Relaxed structures from a DFT study of a free-standing (101) film of 5 cation layers cut from tetragonal (P42/nmc) Hf0.5Zr0.5O2; indexed on a 3.6 × 3.6 × 5.2 Å cell, Hf and Zr in alternate planes, with 2 H2O taken up on each face per 45 Å² cell

They can include metastable forms, forms that only their symmetry keeps from distorting, and reference structures, such as a clean host or a free molecule. Many lattices were held, and may come from another functional. Learned potentials proposed many of the starting structures, and made any amorphous part.

A film (8 H, 10 Hf, 44 O and 10 Zr atoms), relaxed in r2SCAN+rVV10:
72
Lattice="7.1594 0 0 3.5797 6.2971 0 0 0 31.3" pbc="T T F"
H 5.408 0.899 7.003
H 1.516 1.95 7.337
O 5.388 1.653 7.599
O 1.689 1.206 7.917
H 0.338 0.097 8.143
H 3.226 0.07 8.068
O 10.476 6.039 8.832
O 7.264 6.161 8.899
O 5.418 3.66 9.329
O 8.98 3.578 9.44
Zr 5.404 1.317 9.552
Zr 1.854 1.423 9.96
Hf 3.65 4.371 10.029
Hf 7.202 4.38 10.038
O 7.128 2.105 10.462
O 3.688 2.15 10.468
O 5.314 5.797 10.792
O 8.873 5.833 10.818
O 3.569 4.307 12.033
O 7.125 4.289 12.03
O 1.817 1.682 12.279
O 5.375 1.61 12.5
Zr 5.363 5.624 12.884
Zr 8.949 5.689 12.857
Hf 7.17 2.429 12.959
Hf 3.606 2.453 12.99
O 3.544 0.178 13.504
O 7.192 0.199 13.482
O 5.345 3.787 13.826
O 8.943 3.784 13.807
O 3.593 2.306 15.017
O 7.162 2.318 14.992
O 5.343 5.91 15.308
O 8.955 5.953 15.303
Hf 3.553 0.43 15.899
Hf 7.16 0.47 15.925
Zr 5.358 3.634 15.888
Zr 8.911 3.616 15.851
O 7.145 4.502 16.443
O 3.544 4.458 16.496
O 1.781 1.753 16.761
O 5.436 1.761 16.805
O 3.549 0.329 17.932
O 7.302 0.268 17.972
O 8.875 3.827 18.239
O 5.364 3.946 18.293
Zr 1.759 1.592 18.849
Zr 5.302 1.625 18.845
Hf 3.479 4.696 18.763
Hf 7.156 4.765 18.928
O 3.55 2.529 19.449
O 7.099 2.346 19.52
O 8.922 6.021 19.59
O 5.639 6.074 19.866
O 3.524 4.732 20.795
O 7.531 4.408 20.914
O 5.193 1.704 21.249
O 1.844 1.96 21.399
Zr 8.913 5.874 21.705
Hf 3.588 2.96 21.766
Hf 6.997 2.602 21.865
Zr 5.34 5.915 21.855
O 7.138 0.491 22.393
O 5.377 3.961 22.408
O 3.577 0.021 22.699
O 9.518 4.286 22.97
H 3.793 1.169 23.608
H 8.856 3.852 23.557
O 3.793 2.174 23.841
O 7.436 2.846 23.824
H 4.625 2.449 24.247
H 7.809 2.098 24.297

A film (8 H, 10 Hf, 44 O and 10 Zr atoms), relaxed in r2SCAN+rVV10:
72
Lattice="7.1594 0 0 3.5797 6.2971 0 0 0 31.2" pbc="T T F"
H 5.548 2.412 7.013
H 8.001 1.683 7.194
O 5.673 1.49 7.256
H 3.489 0.036 7.625
O 1.487 1.186 7.709
H 3.827 6.225 7.922
O 10.345 5.773 8.516
O 7.28 6.264 8.564
O 5.654 3.553 8.914
Zr 5.548 1.234 9.254
O 9.036 3.529 9.364
Zr 2.019 1.391 9.657
Hf 3.888 4.25 9.683
Hf 7.294 4.478 9.775
O 3.894 2.17 10.136
O 7.22 1.734 10.324
O 5.41 5.707 10.356
O 8.583 5.905 10.682
O 6.8 4.013 11.659
O 3.616 4.406 11.651
O 2.08 1.502 11.928
O 5.416 1.602 12.515
Zr 5.487 5.551 12.503
Hf 7.409 2.295 12.583
Hf 3.683 2.587 12.743
Zr 9.13 5.739 12.675
O 0.251 0.25 13.238
O 8.963 3.728 13.308
O 7.202 6.021 13.419
O 4.933 3.971 13.747
O 3.165 2.032 14.613
O 7.158 2.495 14.61
O 9.216 5.806 14.94
Zr 9.038 3.581 15.472
O 5.387 5.936 15.504
Hf 3.81 0.344 15.602
Hf 7.236 0.664 15.68
Zr 5.559 3.766 15.718
O 5.36 1.761 16.288
O 7.396 4.591 16.265
O 3.596 4.007 16.419
O 1.324 2.009 16.73
O 6.713 0.077 17.567
O 3.569 0.535 17.623
O 5.609 3.817 17.927
Zr 5.443 1.614 18.478
O 8.943 3.968 18.51
Hf 3.776 4.688 18.532
Zr 1.943 1.799 18.716
Hf 7.196 4.966 18.701
O 5.34 6.087 19.236
O 3.783 2.633 19.278
O 7.161 2.04 19.413
O 4.889 0.023 19.717
O 3.577 4.893 20.549
O 6.64 4.373 20.569
O 2.035 1.781 20.973
Zr 5.401 5.944 21.45
O 5.278 2.016 21.496
Hf 7.307 2.659 21.637
Hf 3.561 3.103 21.559
Zr 9.015 6.079 21.652
O 8.891 4.062 22.122
O 7.259 0.599 22.186
O 7.136 6.274 22.475
O 4.72 4.427 22.769
H 5.486 3.97 23.244
H 3.427 1.191 23.313
O 6.757 3.117 23.548
O 3.283 2.185 23.569
H 7.417 3.659 23.992
H 3.973 2.449 24.187
